Relaxed structures from a DFT study of W on Cu's site at the 1/2⟨110⟩ edge dislocation in Cu (Fm-3m)

They can include metastable forms and reference structures, such as a clean host or a free molecule. Learned potentials proposed many of the starting structures, and made any amorphous part.

The defect in the dipole's cell (Cu743W), relaxed in PBEsol with the first 504 atoms held:
744
Lattice="39.2928 0 0 0.0652 24.6673 2.1821 0 0 8.7284" pbc="T T T"
Cu 5.089 1.185 0.643
Cu 7.713 1.241 0.63
Cu 12.999 1.242 0.629
Cu 15.63 1.194 0.639
Cu 10.354 1.254 0.627
Cu 18.799 7.198 0.646
Cu 26.096 0.787 0.714
Cu 28.706 0.751 0.716
Cu 23.487 0.863 0.704
Cu 20.872 0.974 0.684
Cu 2.47 1.083 0.664
Cu 18.251 1.096 0.66
Cu 4.413 7.314 0.707
Cu 16.393 7.328 0.745
Cu 6.801 7.376 0.841
Cu 14.007 7.36 0.882
Cu 9.194 7.347 0.952
Cu 11.606 7.337 0.968
Cu 11.69 3.262 1.247
Cu 1.09 3.043 1.344
Cu 19.637 3.057 1.338
Cu 3.714 3.163 1.313
Cu 6.355 3.248 1.277
Cu 14.358 3.248 1.267
Cu 17.007 3.177 1.303
Cu 9.016 3.266 1.251
Cu 25.071 9.005 1.345
Cu 27.552 8.967 1.328
Cu 27.433 2.8 1.384
Cu 30.016 2.782 1.385
Cu 32.599 2.797 1.386
Cu 35.184 2.846 1.381
Cu 22.25 2.94 1.364
Cu 24.846 2.852 1.379
Cu 37.776 2.931 1.367
Cu 22.6 9.085 1.366
Cu 20.147 9.207 1.397
Cu 3.089 9.328 1.43
Cu 17.708 9.346 1.448
Cu 22.742 15.31 1.433
Cu 5.526 9.432 1.498
Cu 15.269 9.433 1.52
Cu 20.303 15.45 1.482
Cu 15.375 15.643 1.532
Cu 17.848 15.568 1.511
Cu 7.921 15.679 1.546
Cu 12.893 15.679 1.548
Cu 10.399 9.442 1.607
Cu 12.832 9.444 1.587
Cu 7.966 9.455 1.571
Cu 10.407 15.689 1.554
Cu 10.356 5.27 1.825
Cu 13.034 5.269 1.841
Cu 4.961 5.233 1.935
Cu 15.742 5.24 1.909
Cu 7.671 5.276 1.856
Cu 21.044 5.02 2.031
Cu 38.989 5.01 2.039
Cu 2.3 5.124 2.001
Cu 18.425 5.138 1.986
Cu 28.745 4.833 2.072
Cu 31.298 4.831 2.073
Cu 23.625 4.925 2.056
Cu 26.189 4.862 2.068
Cu 33.853 4.858 2.071
Cu 36.414 4.918 2.061
Cu 23.883 11.112 2.106
Cu 26.346 11.054 2.075
Cu 21.429 11.22 2.137
Cu 24.061 17.325 2.143
Cu 18.982 11.357 2.171
Cu 4.266 11.46 2.203
Cu 6.72 11.522 2.248
Cu 16.533 11.468 2.212
Cu 21.652 17.459 2.234
Cu 24.803 23.457 2.235
Cu 22.181 23.559 2.213
Cu 19.561 23.681 2.189
Cu 3.9 23.779 2.171
Cu 16.947 23.789 2.17
Cu 6.506 23.856 2.16
Cu 9.114 23.892 2.158
Cu 11.727 23.894 2.159
Cu 14.338 23.862 2.16
Cu 9.175 11.532 2.286
Cu 11.625 11.528 2.291
Cu 14.078 11.518 2.26
Cu 19.193 17.585 2.266
Cu 6.636 17.729 2.274
Cu 14.188 17.732 2.275
Cu 16.699 17.677 2.273
Cu 9.154 17.755 2.276
Cu 11.671 17.755 2.277
Cu 3.779 1.138 2.835
Cu 6.399 1.22 2.817
Cu 14.316 1.224 2.814
Cu 16.941 1.15 2.831
Cu 9.031 1.251 2.81
Cu 11.678 1.251 2.809
Cu 24.998 6.94 2.784
Cu 27.512 6.899 2.781
Cu 30.03 6.886 2.78
Cu 32.547 6.896 2.782
Cu 35.064 6.934 2.784
Cu 22.495 7.017 2.787
Cu 37.572 7.008 2.784
Cu 0.765 7.115 2.794
Cu 20.02 7.13 2.805
Cu 3.209 7.248 2.841
Cu 25.143 13.148 2.826
Cu 24.791 0.82 2.893
Cu 27.4 0.765 2.898
Cu 22.18 0.915 2.877
Cu 1.16 1.023 2.858
Cu 19.562 1.036 2.854
Cu 17.591 7.269 2.869
Cu 22.69 13.235 2.871
Cu 20.244 13.369 2.907
Cu 17.794 13.494 2.938
Cu 5.608 7.36 2.953
Cu 15.2 7.36 2.996
Cu 5.47 13.57 2.965
Cu 7.936 13.607 2.993
Cu 10.403 13.612 3.007
Cu 12.869 13.604 2.997
Cu 15.334 13.572 2.97
Cu 20.692 19.578 3.042
Cu 18.099 19.684 3.009
Cu 7.864 19.8 2.985
Cu 10.417 19.815 2.985
Cu 12.971 19.803 2.987
Cu 15.529 19.76 2.993
Cu 12.81 7.347 3.118
Cu 7.995 7.365 3.088
Cu 23.334 19.458 3.099
Cu 10.399 7.336 3.155
Cu 7.683 3.263 3.444
Cu 10.353 3.264 3.428
Cu 13.026 3.259 3.437
Cu 20.946 2.996 3.534
Cu 39.077 2.984 3.539
Cu 2.4 3.104 3.512
Cu 18.324 3.12 3.504
Cu 5.032 3.214 3.477
Cu 15.685 3.222 3.467
Cu 23.833 9.04 3.537
Cu 26.311 8.982 3.518
Cu 28.795 8.958 3.506
Cu 26.14 2.821 3.565
Cu 28.725 2.787 3.567
Cu 31.308 2.786 3.568
Cu 33.891 2.817 3.567
Cu 23.549 2.892 3.555
Cu 36.479 2.884 3.558
Cu 21.371 9.142 3.562
Cu 1.87 9.259 3.587
Cu 18.926 9.278 3.602
Cu 4.307 9.389 3.643
Cu 23.96 15.253 3.582
Cu 21.523 15.38 3.643
Cu 14.05 9.445 3.74
Cu 16.489 9.4 3.664
Cu 6.747 9.452 3.719
Cu 19.077 15.513 3.68
Cu 16.613 15.611 3.704
Cu 6.678 15.664 3.721
Cu 9.164 15.687 3.733
Cu 11.65 15.686 3.735
Cu 14.135 15.665 3.723
Cu 22.108 21.536 3.732
Cu 19.487 21.659 3.703
Cu 6.545 21.821 3.673
Cu 14.296 21.827 3.674
Cu 16.885 21.76 3.683
Cu 9.128 21.856 3.671
Cu 11.711 21.858 3.672
Cu 9.183 9.448 3.778
Cu 11.615 9.441 3.786
Cu 24.745 21.429 3.769
Cu 9.018 5.274 4.016
Cu 11.693 5.269 4.009
Cu 17.093 5.196 4.133
Cu 6.315 5.265 4.074
Cu 14.385 5.262 4.051
Cu 24.909 4.889 4.246
Cu 35.132 4.884 4.25
Cu 22.338 4.968 4.228
Cu 37.699 4.961 4.234
Cu 0.993 5.065 4.204
Cu 19.741 5.077 4.194
Cu 3.622 5.183 4.154
Cu 27.468 4.844 4.253
Cu 30.021 4.828 4.255
Cu 32.575 4.841 4.255
Cu 25.114 11.077 4.273
Cu 22.654 11.16 4.304
Cu 20.205 11.288 4.336
Cu 5.203 23.822 4.347
Cu 15.642 23.831 4.346
Cu 7.809 23.879 4.34
Cu 10.42 23.897 4.341
Cu 13.033 23.882 4.341
Cu 17.758 11.419 4.373
Cu 5.492 11.499 4.407
Cu 15.305 11.501 4.418
Cu 22.862 17.388 4.38
Cu 20.428 17.526 4.438
Cu 26.115 23.425 4.424
Cu 23.492 23.503 4.407
Cu 20.87 23.62 4.383
Cu 18.253 23.739 4.361
Cu 7.948 11.531 4.452
Cu 10.4 11.53 4.475
Cu 12.851 11.526 4.461
Cu 17.949 17.636 4.453
Cu 7.895 17.745 4.457
Cu 12.93 17.747 4.459
Cu 15.445 17.709 4.456
Cu 10.413 17.758 4.459
Cu 20.872 0.974 5.048
Cu 2.47 1.083 5.029
Cu 18.251 1.096 5.024
Cu 5.089 1.185 5.007
Cu 7.713 1.241 4.994
Cu 12.999 1.242 4.993
Cu 15.63 1.194 5.003
Cu 10.354 1.254 4.991
Cu 26.254 6.915 4.964
Cu 28.771 6.889 4.962
Cu 31.288 6.888 4.963
Cu 33.806 6.911 4.966
Cu 23.744 6.974 4.967
Cu 36.32 6.966 4.966
Cu 21.253 7.069 4.975
Cu 38.819 7.058 4.969
Cu 1.993 7.179 4.992
Cu 18.799 7.198 5.011
Cu 23.916 13.183 5.031
Cu 26.096 0.787 5.079
Cu 28.706 0.751 5.08
Cu 23.487 0.863 5.068
Cu 4.413 7.314 5.071
Cu 16.393 7.328 5.109
Cu 21.467 13.3 5.072
Cu 19.02 13.436 5.105
Cu 16.565 13.54 5.136
Cu 6.801 7.376 5.206
Cu 14.007 7.36 5.246
Cu 6.703 13.594 5.162
Cu 9.17 13.612 5.185
Cu 11.636 13.61 5.187
Cu 14.101 13.593 5.167
Cu 22.005 19.517 5.248
Cu 19.391 19.634 5.205
Cu 16.812 19.727 5.182
Cu 6.586 19.781 5.169
Cu 9.141 19.811 5.166
Cu 11.694 19.812 5.167
Cu 14.249 19.785 5.171
Cu 9.194 7.347 5.316
Cu 11.606 7.337 5.332
Cu 24.681 19.411 5.322
Cu 6.355 3.248 5.641
Cu 14.358 3.248 5.632
Cu 9.016 3.266 5.615
Cu 11.69 3.262 5.612
Cu 27.433 2.8 5.749
Cu 35.184 2.846 5.746
Cu 22.25 2.94 5.728
Cu 24.846 2.852 5.743
Cu 37.776 2.931 5.731
Cu 1.09 3.043 5.708
Cu 19.637 3.057 5.702
Cu 3.714 3.163 5.677
Cu 17.007 3.177 5.668
Cu 25.071 9.005 5.709
Cu 27.552 8.967 5.693
Cu 22.6 9.085 5.73
Cu 30.016 2.782 5.75
Cu 32.599 2.797 5.75
Cu 20.147 9.207 5.761
Cu 3.089 9.328 5.794
Cu 17.708 9.346 5.812
Cu 22.742 15.31 5.798
Cu 20.303 15.45 5.846
Cu 5.526 9.432 5.862
Cu 15.269 9.433 5.884
Cu 7.966 9.455 5.936
Cu 15.375 15.643 5.896
Cu 17.848 15.568 5.875
Cu 7.921 15.679 5.91
Cu 10.407 15.689 5.918
Cu 12.893 15.679 5.912
Cu 23.424 21.477 5.933
Cu 20.795 21.598 5.898
Cu 18.184 21.713 5.874
Cu 5.251 21.791 5.859
Cu 7.837 21.843 5.854
Cu 13.003 21.847 5.855
Cu 15.589 21.798 5.86
Cu 10.42 21.861 5.854
Cu 10.399 9.442 5.971
Cu 12.832 9.444 5.951
Cu 7.671 5.276 6.22
Cu 10.356 5.27 6.189
Cu 13.034 5.268 6.205
Cu 18.425 5.138 6.35
Cu 4.961 5.233 6.299
Cu 15.742 5.24 6.273
Cu 28.745 4.833 6.436
Cu 31.298 4.831 6.437
Cu 23.625 4.925 6.421
Cu 26.189 4.862 6.432
Cu 33.853 4.858 6.435
Cu 36.414 4.918 6.425
Cu 21.044 5.02 6.395
Cu 38.989 5.01 6.403
Cu 2.3 5.124 6.365
Cu 26.346 11.054 6.439
Cu 23.883 11.112 6.471
Cu 21.429 11.22 6.501
Cu 18.982 11.357 6.535
Cu 24.061 17.325 6.507
Cu 3.9 23.779 6.536
Cu 16.947 23.789 6.534
Cu 6.506 23.856 6.524
Cu 9.114 23.892 6.523
Cu 11.727 23.894 6.523
Cu 14.338 23.862 6.525
Cu 4.266 11.46 6.567
Cu 6.72 11.522 6.612
Cu 9.175 11.532 6.65
Cu 14.078 11.518 6.624
Cu 16.533 11.468 6.577
Cu 21.652 17.459 6.599
Cu 19.193 17.585 6.631
Cu 6.636 17.729 6.638
Cu 14.188 17.732 6.639
Cu 16.699 17.677 6.637
Cu 9.154 17.755 6.641
Cu 11.671 17.755 6.642
Cu 24.803 23.457 6.599
Cu 22.181 23.559 6.577
Cu 19.561 23.681 6.553
Cu 11.625 11.528 6.655
Cu 24.998 6.94 7.148
Cu 27.512 6.899 7.145
Cu 30.03 6.886 7.144
Cu 32.547 6.896 7.146
Cu 35.064 6.934 7.148
Cu 37.572 7.008 7.148
Cu 22.18 0.915 7.241
Cu 1.16 1.023 7.222
Cu 19.562 1.036 7.218
Cu 3.779 1.138 7.199
Cu 6.399 1.22 7.181
Cu 14.316 1.224 7.178
Cu 16.941 1.15 7.195
Cu 9.031 1.251 7.173
Cu 11.678 1.251 7.173
Cu 22.495 7.017 7.151
Cu 0.765 7.115 7.157
Cu 20.02 7.13 7.168
Cu 3.209 7.248 7.204
Cu 17.591 7.269 7.233
Cu 25.143 13.148 7.19
Cu 22.69 13.235 7.235
Cu 24.791 0.82 7.256
Cu 27.4 0.765 7.262
Cu 5.608 7.36 7.316
Cu 20.244 13.369 7.271
Cu 17.794 13.494 7.303
Cu 5.47 13.57 7.33
Cu 15.334 13.572 7.334
Cu 7.864 19.8 7.349
Cu 10.417 19.815 7.349
Cu 15.2 7.36 7.36
Cu 7.936 13.607 7.357
Cu 10.403 13.612 7.371
Cu 12.869 13.604 7.362
Cu 20.692 19.578 7.406
Cu 18.099 19.684 7.374
Cu 12.971 19.803 7.351
Cu 15.529 19.76 7.357
Cu 10.399 7.336 7.519
Cu 12.809 7.347 7.482
Cu 7.995 7.365 7.452
Cu 23.334 19.458 7.463
Cu 5.032 3.214 7.841
Cu 15.685 3.222 7.83
Cu 7.683 3.263 7.808
Cu 10.353 3.264 7.792
Cu 13.026 3.259 7.801
Cu 26.14 2.821 7.929
Cu 28.725 2.787 7.931
Cu 31.308 2.786 7.932
Cu 33.891 2.817 7.931
Cu 23.549 2.892 7.919
Cu 36.479 2.884 7.921
Cu 20.946 2.996 7.898
Cu 39.077 2.984 7.902
Cu 2.4 3.104 7.875
Cu 18.324 3.12 7.868
Cu 23.833 9.04 7.901
Cu 26.311 8.982 7.882
Cu 28.795 8.958 7.869
Cu 21.371 9.142 7.926
Cu 23.96 15.253 7.947
Cu 1.87 9.259 7.951
Cu 18.926 9.278 7.965
Cu 4.307 9.389 8.007
Cu 16.489 9.4 8.028
Cu 21.523 15.379 8.007
Cu 19.077 15.513 8.045
Cu 6.545 21.821 8.037
Cu 14.296 21.827 8.038
Cu 16.885 21.76 8.048
Cu 9.128 21.856 8.036
Cu 11.711 21.858 8.036
Cu 9.183 9.448 8.142
Cu 14.05 9.445 8.104
Cu 6.747 9.452 8.083
Cu 16.613 15.611 8.069
Cu 6.678 15.664 8.086
Cu 9.164 15.687 8.098
Cu 11.65 15.686 8.099
Cu 14.135 15.665 8.088
Cu 24.745 21.429 8.134
Cu 22.108 21.536 8.097
Cu 19.487 21.659 8.067
Cu 11.615 9.441 8.15
Cu 6.315 5.265 8.438
Cu 9.018 5.274 8.38
Cu 11.693 5.269 8.373
Cu 14.385 5.262 8.414
Cu 3.622 5.183 8.518
Cu 17.093 5.196 8.497
Cu 27.468 4.844 8.616
Cu 30.021 4.828 8.618
Cu 32.575 4.841 8.619
Cu 24.909 4.889 8.609
Cu 35.132 4.884 8.613
Cu 22.338 4.968 8.592
Cu 37.699 4.961 8.597
Cu 0.993 5.065 8.568
Cu 19.741 5.077 8.558
Cu 25.114 11.077 8.637
Cu 22.654 11.16 8.668
Cu 20.205 11.288 8.699
Cu 17.758 11.419 8.737
Cu 22.862 17.388 8.744
Cu 20.87 23.62 8.748
Cu 18.253 23.739 8.725
Cu 5.203 23.822 8.711
Cu 15.642 23.831 8.711
Cu 7.809 23.879 8.705
Cu 10.42 23.897 8.706
Cu 13.033 23.882 8.706
Cu 5.492 11.499 8.771
Cu 7.948 11.531 8.816
Cu 10.4 11.53 8.839
Cu 12.851 11.526 8.825
Cu 15.305 11.501 8.782
Cu 20.428 17.526 8.803
Cu 17.949 17.636 8.818
Cu 7.895 17.745 8.822
Cu 12.93 17.747 8.823
Cu 15.445 17.709 8.821
Cu 10.413 17.758 8.824
Cu 26.115 23.425 8.789
Cu 23.492 23.503 8.771
Cu 26.254 6.915 9.328
Cu 28.771 6.889 9.326
Cu 31.288 6.888 9.327
Cu 33.806 6.911 9.329
Cu 23.744 6.974 9.331
Cu 36.32 6.966 9.33
Cu 21.253 7.069 9.338
Cu 38.819 7.058 9.332
Cu 1.993 7.179 9.356
Cu 23.916 13.183 9.396
Cu 21.467 13.3 9.436
Cu 19.02 13.436 9.47
Cu 16.565 13.54 9.501
Cu 6.703 13.594 9.527
Cu 9.17 13.612 9.549
Cu 14.101 13.593 9.532
Cu 16.812 19.727 9.546
Cu 6.586 19.781 9.534
Cu 9.141 19.811 9.531
Cu 11.694 19.812 9.532
Cu 14.249 19.785 9.536
Cu 11.636 13.61 9.552
Cu 22.005 19.517 9.613
Cu 19.391 19.634 9.57
Cu 24.681 19.411 9.687
Cu 18.184 21.713 10.239
Cu 5.251 21.791 10.224
Cu 7.837 21.843 10.218
Cu 13.003 21.847 10.22
Cu 15.589 21.798 10.224
Cu 10.42 21.861 10.219
Cu 23.424 21.477 10.297
Cu 20.795 21.598 10.263
Cu 31.317 0.75 0.716
Cu 33.925 0.789 0.709
Cu 36.533 0.861 0.702
Cu 39.152 0.971 0.691
Cu 30.037 8.952 1.322
Cu 32.525 8.96 1.33
Cu 35.009 8.995 1.345
Cu 37.483 9.075 1.361
Cu 0.648 9.19 1.386
Cu 25.176 15.215 1.362
Cu 34.923 15.193 1.395
Cu 37.362 15.309 1.447
Cu 0.511 15.439 1.487
Cu 2.968 15.558 1.512
Cu 5.439 15.64 1.531
Cu 28.829 17.306 1.917
Cu 31.229 17.292 1.928
Cu 26.439 17.284 2.001
Cu 28.811 11.033 2.054
Cu 31.276 11.026 2.056
Cu 33.745 11.042 2.08
Cu 36.209 11.1 2.108
Cu 38.664 11.207 2.133
Cu 33.611 17.243 2.11
Cu 1.817 11.342 2.165
Cu 36.04 17.354 2.188
Cu 38.474 17.455 2.236
Cu 27.433 23.404 2.245
Cu 30.08 23.384 2.245
Cu 32.712 23.404 2.242
Cu 35.344 23.462 2.23
Cu 37.982 23.573 2.222
Cu 1.293 23.671 2.194
Cu 1.636 17.576 2.274
Cu 4.128 17.67 2.273
Cu 27.596 13.118 2.781
Cu 30.048 13.112 2.766
Cu 32.499 13.106 2.79
Cu 34.955 13.127 2.843
Cu 30.012 0.747 2.898
Cu 32.624 0.765 2.898
Cu 35.231 0.818 2.892
Cu 37.84 0.909 2.878
Cu 37.405 13.23 2.873
Cu 0.559 13.358 2.907
Cu 3.011 13.483 2.936
Cu 0.161 19.572 3.044
Cu 2.743 19.675 3.011
Cu 5.309 19.754 2.992
Cu 36.836 19.474 3.108
Cu 26.041 19.386 3.183
Cu 28.743 19.376 3.226
Cu 31.429 19.365 3.209
Cu 34.124 19.383 3.168
Cu 31.281 8.954 3.507
Cu 33.767 8.973 3.518
Cu 36.248 9.03 3.533
Cu 26.396 15.201 3.506
Cu 28.829 15.2 3.456
Cu 31.261 15.192 3.466
Cu 33.697 15.176 3.538
Cu 38.714 9.128 3.554
Cu 36.141 15.25 3.6
Cu 38.583 15.371 3.65
Cu 1.738 15.502 3.682
Cu 4.201 15.604 3.705
Cu 38.05 21.538 3.741
Cu 1.365 21.651 3.709
Cu 3.96 21.752 3.685
Cu 27.406 21.386 3.799
Cu 30.085 21.377 3.805
Cu 32.748 21.383 3.787
Cu 35.407 21.432 3.757
Cu 27.632 17.296 4.126
Cu 30.037 17.307 4.089
Cu 27.577 11.039 4.244
Cu 30.044 11.031 4.233
Cu 32.511 11.033 4.248
Cu 32.421 17.269 4.186
Cu 34.977 11.059 4.279
Cu 37.437 11.15 4.301
Cu 0.596 11.273 4.329
Cu 25.25 17.289 4.255
Cu 34.835 17.277 4.294
Cu 3.042 11.405 4.364
Cu 37.264 17.384 4.379
Cu 0.398 17.516 4.443
Cu 28.756 23.392 4.428
Cu 31.4 23.393 4.429
Cu 34.033 23.435 4.41
Cu 36.658 23.504 4.403
Cu 39.279 23.612 4.39
Cu 2.599 23.729 4.365
Cu 2.879 17.626 4.455
Cu 5.381 17.704 4.456
Cu 28.82 13.113 4.949
Cu 26.369 13.127 4.984
Cu 31.271 13.108 4.958
Cu 33.726 13.115 4.998
Cu 36.181 13.175 5.038
Cu 31.318 0.75 5.081
Cu 33.929 0.788 5.077
Cu 36.536 0.859 5.066
Cu 39.147 0.964 5.051
Cu 38.633 13.284 5.073
Cu 1.786 13.422 5.103
Cu 4.24 13.532 5.133
Cu 1.451 19.624 5.209
Cu 4.027 19.718 5.181
Cu 35.48 19.412 5.299
Cu 38.137 19.508 5.255
Cu 27.394 19.378 5.393
Cu 30.078 19.375 5.41
Cu 32.756 19.382 5.365
Cu 30.037 15.195 5.633
Cu 30.036 8.95 5.685
Cu 32.525 8.958 5.694
Cu 35.009 8.992 5.71
Cu 37.483 9.074 5.724
Cu 0.65 9.188 5.748
Cu 25.176 15.215 5.725
Cu 27.61 15.198 5.656
Cu 32.473 15.183 5.677
Cu 34.919 15.203 5.748
Cu 37.37 15.292 5.802
Cu 0.516 15.436 5.849
Cu 2.97 15.557 5.877
Cu 5.44 15.64 5.895
Cu 34.078 21.426 5.934
Cu 36.723 21.475 5.93
Cu 0.055 21.587 5.905
Cu 2.662 21.703 5.878
Cu 26.071 21.399 5.968
Cu 28.742 21.382 5.989
Cu 31.415 21.383 5.986
Cu 28.828 17.308 6.27
Cu 31.224 17.29 6.305
Cu 28.81 11.032 6.417
Cu 31.273 11.018 6.418
Cu 33.744 11.039 6.442
Cu 26.439 17.284 6.366
Cu 33.628 17.287 6.391
Cu 36.209 11.099 6.469
Cu 38.668 11.197 6.495
Cu 1.819 11.34 6.528
Cu 36.065 17.308 6.483
Cu 38.477 17.445 6.606
Cu 1.637 17.574 6.629
Cu 4.128 17.669 6.638
Cu 27.432 23.404 6.609
Cu 30.075 23.392 6.613
Cu 32.719 23.409 6.606
Cu 35.348 23.461 6.593
Cu 37.966 23.553 6.576
Cu 1.29 23.669 6.558
Cu 27.595 13.117 7.145
Cu 30.043 13.104 7.13
Cu 37.841 0.91 7.242
Cu 32.493 13.089 7.151
Cu 34.955 13.126 7.199
Cu 37.412 13.212 7.236
Cu 30.011 0.747 7.263
Cu 32.622 0.764 7.262
Cu 35.231 0.819 7.256
Cu 0.563 13.352 7.271
Cu 3.011 13.482 7.301
Cu 0.149 19.564 7.41
Cu 2.743 19.673 7.374
Cu 5.309 19.754 7.356
Cu 26.042 19.385 7.547
Cu 36.785 19.44 7.471
Cu 34.123 19.455 7.475
Cu 28.737 19.376 7.593
Cu 31.416 19.373 7.582
Cu 28.822 15.197 7.822
Cu 31.246 15.173 7.824
Cu 31.281 8.952 7.872
Cu 33.768 8.973 7.882
Cu 36.248 9.029 7.898
Cu 38.714 9.127 7.919
Cu 26.394 15.2 7.869
Cu 33.686 15.164 7.88
Cu 36.149 15.234 7.956
Cu 38.59 15.359 8.011
Cu 1.739 15.5 8.047
Cu 3.958 21.751 8.049
Cu 4.202 15.604 8.068
Cu 35.41 21.457 8.129
Cu 38.035 21.529 8.093
Cu 1.36 21.647 8.069
Cu 27.403 21.387 8.163
Cu 30.079 21.379 8.174
Cu 32.744 21.397 8.154
Cu 27.612 17.298 8.493
Cu 29.989 17.3 8.455
Cu 32.362 17.25 8.512
Cu 27.578 11.04 8.608
Cu 30.043 11.027 8.598
Cu 32.511 11.029 8.613
Cu 34.977 11.061 8.64
Cu 25.239 17.288 8.621
Cu 37.437 11.147 8.666
Cu 0.595 11.272 8.695
Cu 3.041 11.405 8.729
W 34.817 17.341 8.664
Cu 39.277 23.611 8.749
Cu 2.597 23.727 8.728
Cu 37.306 17.375 8.758
Cu 0.434 17.513 8.806
Cu 2.892 17.626 8.82
Cu 5.388 17.704 8.82
Cu 28.754 23.393 8.794
Cu 31.396 23.394 8.795
Cu 34.031 23.434 8.784
Cu 36.663 23.509 8.77
Cu 26.369 13.127 9.347
Cu 28.821 13.112 9.317
Cu 31.272 13.104 9.32
Cu 33.727 13.108 9.36
Cu 36.182 13.169 9.404
Cu 38.629 13.289 9.437
Cu 1.785 13.422 9.47
Cu 4.239 13.532 9.497
Cu 4.026 19.719 9.547
Cu 38.145 19.519 9.615
Cu 1.453 19.624 9.569
Cu 32.833 19.334 9.711
Cu 35.518 19.5 9.711
Cu 27.393 19.379 9.762
Cu 30.082 19.369 9.772
Cu 27.61 15.197 10.022
Cu 30.044 15.197 9.999
Cu 32.478 15.179 10.037
Cu 2.661 21.703 10.241
Cu 26.071 21.4 10.333
Cu 31.431 21.358 10.34
Cu 34.069 21.415 10.328
Cu 36.756 21.522 10.311
Cu 0.06 21.594 10.266
Cu 28.742 21.381 10.352
